Relaxed crystal structures

PbSbO2Cl (Cmcm), relaxed in r2SCAN:
{"group": "Cmcm", "cell": {"a": 5.632, "b": 12.357, "c": 5.457}, "sites": [["Pb", "4c", 0, 0.1178, 0.25], ["Sb", "4c", 0, 0.4215, 0.25], ["O", "8e", 0.2741, 0, 0], ["Cl", "4c", 0, 0.7569, 0.25]]}

Ba3Ga2O5Cl2 (I4/mmm), relaxed in r2SCAN:
{"group": "I4/mmm", "cell": {"a": 4.009, "c": 25.504}, "sites": [["Ba", "2b", 0, 0, 0.5], ["Ba", "4e", 0, 0, 0.3441], ["Ga", "4e", 0, 0, 0.0733], ["O", "2a", 0, 0, 0], ["O", "8g", 0, 0.5, 0.0853], ["Cl", "4e", 0, 0, 0.2051]]}

Sr3Ga2O5Cl2 (I4/mmm), relaxed in r2SCAN:
{"group": "I4/mmm", "cell": {"a": 3.894, "c": 24.298}, "sites": [["Sr", "2b", 0, 0, 0.5], ["Sr", "4e", 0, 0, 0.345], ["Ga", "4e", 0, 0, 0.0766], ["O", "2a", 0, 0, 0], ["O", "8g", 0, 0.5, 0.0886], ["Cl", "4e", 0, 0, 0.2035]]}

Ra3In2O5Cl2 (I4/mmm), relaxed in r2SCAN:
{"group": "I4/mmm", "cell": {"a": 4.305, "c": 25.805}, "sites": [["Ra", "2b", 0, 0, 0.5], ["Ra", "4e", 0, 0, 0.3397], ["In", "4e", 0, 0, 0.0803], ["O", "2a", 0, 0, 0], ["O", "8g", 0, 0.5, 0.0913], ["Cl", "4e", 0, 0, 0.2046]]}
